Relaxed structures from a DFT study of In at the (10-11)[1-210] symmetric tilt grain boundary in hcp Ru

They can include metastable forms and reference structures, such as a clean host or a free molecule. Learned potentials proposed many of the starting structures, and made any amorphous part.

A slab (InRu140), relaxed in r2SCAN with the first 20 atoms held:
141
Lattice="6.7603 -4.8633 0 6.7603 4.8633 0 0 0 39.89" pbc="T T F"
Ru 7.432 -4.081 17.035
Ru 3.376 0.782 17.035
Ru 6.08 0.782 17.035
Ru 8.784 0.782 17.035
Ru 11.488 0.782 17.035
Ru 6.08 -2.662 18.92
Ru 8.784 -2.662 18.92
Ru 2.024 -0.418 18.92
Ru 4.728 -0.418 18.92
Ru 7.432 -0.418 18.92
Ru 10.136 -0.418 18.92
Ru 12.84 -0.418 18.92
Ru 4.728 2.201 18.92
Ru 7.432 2.201 18.92
Ru 10.136 2.201 18.92
Ru 7.432 -4.086 20.806
Ru 3.376 0.777 20.806
Ru 6.08 0.777 20.806
Ru 8.784 0.777 20.806
Ru 11.488 0.777 20.806
In 6.08 -2.287 4.671
Ru 2.034 -0.722 6.507
Ru 4.694 -0.687 6.473
Ru 7.461 -0.687 6.473
Ru 10.124 -0.722 6.507
Ru 6.079 4.123 6.494
Ru 7.45 -3.403 6.772
Ru 3.379 1.498 6.788
Ru 6.078 1.496 6.777
Ru 8.778 1.498 6.788
Ru 11.468 1.462 6.772
Ru 3.387 -1.833 8.435
Ru 6.078 -1.837 8.424
Ru 8.769 -1.833 8.436
Ru 4.726 3.022 8.441
Ru 7.431 3.022 8.441
Ru 2.029 0.398 8.775
Ru 4.727 0.407 8.78
Ru 7.429 0.407 8.78
Ru 10.126 0.399 8.775
Ru 12.838 0.391 8.756
Ru 4.728 -2.985 10.506
Ru 7.429 -2.985 10.506
Ru 3.378 1.882 10.519
Ru 6.079 1.876 10.514
Ru 8.779 1.882 10.519
Ru 6.079 -0.744 10.848
Ru 3.374 -0.738 10.852
Ru 8.785 -0.738 10.852
Ru 11.49 -0.738 10.857
Ru 7.429 4.125 10.858
Ru 6.079 -4.107 12.555
Ru 2.023 0.757 12.552
Ru 4.726 0.754 12.552
Ru 7.432 0.754 12.552
Ru 10.135 0.757 12.552
Ru 4.729 -1.866 12.903
Ru 7.43 -1.866 12.903
Ru 10.135 -1.864 12.904
Ru 6.079 2.998 12.906
Ru 8.783 3 12.904
Ru 0.671 -0.38 14.626
Ru 3.376 -0.38 14.625
Ru 6.079 -0.381 14.626
Ru 8.783 -0.38 14.625
Ru 11.488 -0.379 14.626
Ru 6.08 -2.996 14.941
Ru 8.784 -2.996 14.942
Ru 4.728 1.867 14.943
Ru 7.431 1.867 14.943
Ru 10.136 1.867 14.942
Ru 4.727 -1.507 16.642
Ru 7.432 -1.507 16.642
Ru 10.136 -1.507 16.641
Ru 6.079 3.356 16.643
Ru 8.783 3.356 16.642
Ru 4.727 -1.509 21.198
Ru 7.432 -1.509 21.198
Ru 10.136 -1.509 21.198
Ru 6.079 3.355 21.198
Ru 8.784 3.355 21.198
Ru 6.08 -2.999 22.897
Ru 8.784 -2.999 22.897
Ru 4.728 1.864 22.897
Ru 7.432 1.864 22.897
Ru 10.136 1.864 22.897
Ru 0.671 -0.382 23.218
Ru 3.376 -0.382 23.218
Ru 6.08 -0.382 23.218
Ru 8.784 -0.382 23.218
Ru 11.488 -0.382 23.218
Ru 4.728 -1.869 24.939
Ru 7.432 -1.869 24.939
Ru 10.136 -1.869 24.939
Ru 6.08 2.994 24.939
Ru 8.784 2.994 24.939
Ru 6.079 -4.112 25.283
Ru 2.023 0.751 25.283
Ru 4.727 0.751 25.283
Ru 7.431 0.751 25.283
Ru 10.135 0.751 25.283
Ru 3.376 -0.741 26.992
Ru 6.08 -0.741 26.992
Ru 8.784 -0.741 26.992
Ru 11.488 -0.741 26.992
Ru 7.432 4.122 26.992
Ru 4.728 -2.987 27.336
Ru 7.432 -2.987 27.336
Ru 3.375 1.877 27.336
Ru 6.08 1.877 27.336
Ru 8.784 1.877 27.336
Ru 2.024 0.383 29.039
Ru 4.728 0.383 29.039
Ru 7.432 0.383 29.039
Ru 10.136 0.383 29.039
Ru 12.84 0.382 29.039
Ru 3.375 -1.861 29.38
Ru 6.079 -1.861 29.38
Ru 8.783 -1.861 29.38
Ru 4.727 3.002 29.38
Ru 7.431 3.002 29.38
Ru 4.726 -3.343 31.129
Ru 7.43 -3.343 31.129
Ru 3.374 1.52 31.129
Ru 6.078 1.52 31.129
Ru 8.782 1.52 31.129
Ru 2.023 -0.717 31.453
Ru 4.727 -0.717 31.453
Ru 7.431 -0.717 31.453
Ru 10.135 -0.717 31.453
Ru 6.079 4.147 31.453
Ru 3.375 -2.252 33.111
Ru 6.079 -2.252 33.111
Ru 8.783 -2.252 33.111
Ru 4.727 2.611 33.111
Ru 7.431 2.612 33.111
Ru 0.671 0.405 33.391
Ru 3.375 0.405 33.391
Ru 6.08 0.405 33.391
Ru 8.783 0.405 33.391
Ru 11.488 0.405 33.391
